Relaxed crystal structures

NbFe4P2 (P42/mnm), relaxed in r2SCAN:
{"group": "P4_2/mnm", "cell": {"a": 6.831, "c": 3.637}, "sites": [["Nb", "2a", 0, 0, 0], ["Fe", "8i", 0.1606, 0.5912, 0], ["P", "4f", 0.2879, 0.2879, 0]]}

TiFe4P2 (P42/mnm), relaxed in r2SCAN:
{"group": "P4_2/mnm", "cell": {"a": 6.939, "c": 3.568}, "sites": [["Ti", "2a", 0, 0, 0], ["Fe", "8i", 0.1601, 0.5922, 0], ["P", "4f", 0.296, 0.296, 0]]}

YCo4P2 (P42/mnm), relaxed in r2SCAN:
{"group": "P4_2/mnm", "cell": {"a": 7.038, "c": 3.639}, "sites": [["Y", "2a", 0, 0, 0], ["Co", "8i", 0.1577, 0.5832, 0], ["P", "4f", 0.2812, 0.2812, 0]]}

ZrCr4P2 (P42/mnm), relaxed in r2SCAN:
{"group": "P4_2/mnm", "cell": {"a": 7.11, "c": 3.755}, "sites": [["Zr", "2a", 0, 0, 0], ["Cr", "8i", 0.1607, 0.5919, 0], ["P", "4f", 0.2928, 0.2928, 0]]}

ZrFe4P2 (P42/mnm), relaxed in PBEsol:
{"group": "P4_2/mnm", "cell": {"a": 6.809, "c": 3.511}, "sites": [["Zr", "2a", 0, 0, 0], ["Fe", "8i", 0.1564, 0.5779, 0], ["P", "4f", 0.2773, 0.2773, 0]]}

YCr4P2 (P42/mnm), relaxed in r2SCAN:
{"group": "P4_2/mnm", "cell": {"a": 7.512, "c": 3.796}, "sites": [["Y", "2a", 0, 0, 0], ["Cr", "8i", 0.162, 0.5848, 0], ["P", "4f", 0.287, 0.287, 0]]}
